Relaxed structures: MgHfBi

The amount of Cd in MgHfBi was varied, by putting it in place of one Mg atom in cells of 30 and 12 atoms. In each cell the atoms and the lattice relaxed.

MgHfBi (I4/mmm), relaxed in r2SCAN:
{"group": "I4/mmm", "cell": {"a": 4.394, "c": 15.022}, "sites": [["Bi", "4e", 0, 0, 0.352], ["Hf", "4c", 0, 0.5, 0], ["Mg", "4e", 0, 0, 0.152]]}

MgHfBi (I4/mmm), relaxed in PBEsol:
{"group": "I4/mmm", "cell": {"a": 4.354, "c": 14.967}, "sites": [["Bi", "4e", 0, 0, 0.3515], ["Hf", "4c", 0, 0.5, 0], ["Mg", "4e", 0, 0, 0.1518]]}

MgHfBi (I4/mmm), relaxed in HSE06:
{"group": "I4/mmm", "cell": {"a": 4.408, "c": 14.957}, "sites": [["Bi", "4e", 0, 0, 0.3524], ["Hf", "4c", 0, 0.5, 0], ["Mg", "4e", 0, 0, 0.1524]]}

MgHfBi (I4/mmm), relaxed in HISS:
{"group": "I4/mmm", "cell": {"a": 4.404, "c": 14.926}, "sites": [["Bi", "4e", 0, 0, 0.353], ["Hf", "4c", 0, 0.5, 0], ["Mg", "4e", 0, 0, 0.1529]]}

Cd substituting for Mg in MgHfBi (I4/mmm), 10% Cd, relaxed in r2SCAN:
{"group": "I4", "cell": {"a": 9.84, "c": 15.026}, "sites": [["Bi", "2a", 0, 0, 0.2481], ["Bi", "2a", 0, 0, 0.9508], ["Bi", "8c", 0.0998, 0.2996, 0.4524], ["Bi", "8c", 0.1011, 0.3043, 0.7486], ["Cd", "2a", 0, 0, 0.7453], ["Hf", "4b", 0, 0.5, 0.1002], ["Hf", "8c", 0.0997, 0.8002, 0.0998], ["Hf", "8c", 0.1002, 0.7997, 0.6007], ["Mg", "2a", 0, 0, 0.4483], ["Mg", "8c", 0.1, 0.3001, 0.9478], ["Mg", "8c", 0.1012, 0.2991, 0.2526]]}

Cd substituting for Mg in MgHfBi (I4/mmm), 10% Cd, relaxed in PBEsol:
{"group": "I4", "cell": {"a": 9.752, "c": 14.953}, "sites": [["Bi", "2a", 0, 0, 0.2485], ["Bi", "2a", 0, 0, 0.9497], ["Bi", "8c", 0.0997, 0.2996, 0.4519], ["Bi", "8c", 0.1008, 0.3037, 0.7492], ["Cd", "2a", 0, 0, 0.745], ["Hf", "4b", 0, 0.5, 0.1003], ["Hf", "8c", 0.0997, 0.8002, 0.0997], ["Hf", "8c", 0.1003, 0.7997, 0.6007], ["Mg", "2a", 0, 0, 0.4484], ["Mg", "8c", 0.1, 0.3001, 0.9481], ["Mg", "8c", 0.1012, 0.2991, 0.2523]]}

Cd substituting for Mg in MgHfBi (I4/mmm), 10% Cd, relaxed in HSE06:
{"group": "I4", "cell": {"a": 9.862, "c": 14.98}, "sites": [["Bi", "2a", 0, 0, 0.2475], ["Bi", "2a", 0, 0, 0.9517], ["Bi", "8c", 0.0997, 0.2997, 0.4526], ["Bi", "8c", 0.101, 0.3042, 0.7481], ["Cd", "2a", 0, 0, 0.7474], ["Hf", "4b", 0, 0.5, 0.1001], ["Hf", "8c", 0.0997, 0.8, 0.0998], ["Hf", "8c", 0.1001, 0.8, 0.6005], ["Mg", "2a", 0, 0, 0.4476], ["Mg", "8c", 0.1002, 0.3002, 0.9473], ["Mg", "8c", 0.1012, 0.2992, 0.253]]}

Cd substituting for Mg in MgHfBi (I4/mmm), 10% Cd, relaxed in HISS:
{"group": "I4", "cell": {"a": 9.853, "c": 14.941}, "sites": [["Bi", "2a", 0, 0, 0.2467], ["Bi", "2a", 0, 0, 0.9524], ["Bi", "8c", 0.0997, 0.2997, 0.4533], ["Bi", "8c", 0.101, 0.304, 0.7474], ["Cd", "2a", 0, 0, 0.7482], ["Hf", "4b", 0, 0.5, 0.1001], ["Hf", "8c", 0.0997, 0.7999, 0.0997], ["Hf", "8c", 0.1, 0.8001, 0.6006], ["Mg", "2a", 0, 0, 0.4471], ["Mg", "8c", 0.1003, 0.3002, 0.9468], ["Mg", "8c", 0.1011, 0.2992, 0.2535]]}

Cd substituting for Mg in MgHfBi (I4/mmm), 25% Cd, relaxed in r2SCAN:
12
Lattice="4.4248 4.4248 0 4.4241 -4.4241 0 -2.2124 -2.2124 -7.481" pbc="T T T"
Hf 2.217 -4.416 -7.474
Hf 0.008 -2.207 -7.474
Hf 4.416 -2.217 -7.474
Hf 2.207 -0.008 -7.474
Bi 4.424 0 -5.257
Cd 2.212 2.212 -5.332
Mg 2.212 -2.212 -5.189
Bi 0 0 -5.247
Mg 0 0 -2.254
Mg 4.424 0 -2.265
Bi 2.212 -2.212 -2.193
Bi 2.212 2.212 -2.217

Cd substituting for Mg in MgHfBi (I4/mmm), 25% Cd, relaxed in PBEsol:
12
Lattice="4.3709 4.3709 0 4.3751 -4.3751 0 -2.1855 -2.1855 -7.4669" pbc="T T T"
Hf 2.195 -4.365 -7.46
Hf 0.01 -2.18 -7.46
Hf 4.365 -2.195 -7.46
Hf 2.18 -0.01 -7.46
Cd 2.185 2.185 -5.319
Mg 2.188 -2.188 -5.178
Bi 0 0 -5.223
Bi 4.373 -0.002 -5.236
Mg 4.373 -0.002 -2.262
Bi 2.188 -2.188 -2.196
Mg 0 0 -2.247
Bi 2.185 2.185 -2.233

Cd substituting for Mg in MgHfBi (I4/mmm), 25% Cd, relaxed in HSE06:
12
Lattice="4.4373 4.4373 0 4.4354 -4.4354 0 -2.2187 -2.2187 -7.4563" pbc="T T T"
Hf 2.221 -4.429 -7.452
Hf 0.007 -2.214 -7.452
Hf 4.429 -2.221 -7.452
Hf 2.214 -0.007 -7.452
Cd 2.219 2.219 -5.286
Mg 2.218 -2.218 -5.172
Bi 0 0 -5.24
Bi 4.436 0.001 -5.248
Mg 0 0 -2.252
Mg 4.436 0.001 -2.262
Bi 2.218 -2.218 -2.184
Bi 2.219 2.219 -2.201

Cd substituting for Mg in MgHfBi (I4/mmm), 25% Cd, relaxed in HISS:
12
Lattice="4.4319 4.4319 0 4.4318 -4.4318 0 -2.216 -2.216 -7.4344" pbc="T T T"
Hf 2.22 -4.426 -7.429
Hf 0.005 -2.212 -7.429
Hf 4.426 -2.22 -7.429
Hf 2.212 -0.005 -7.429
Cd 2.216 2.216 -5.262
Bi 0 0 -5.235
Bi 4.432 0 -5.243
Mg 2.216 -2.216 -5.148
Mg 0 0 -2.256
Mg 4.432 0 -2.264
Bi 2.216 -2.216 -2.166
Bi 2.216 2.216 -2.185
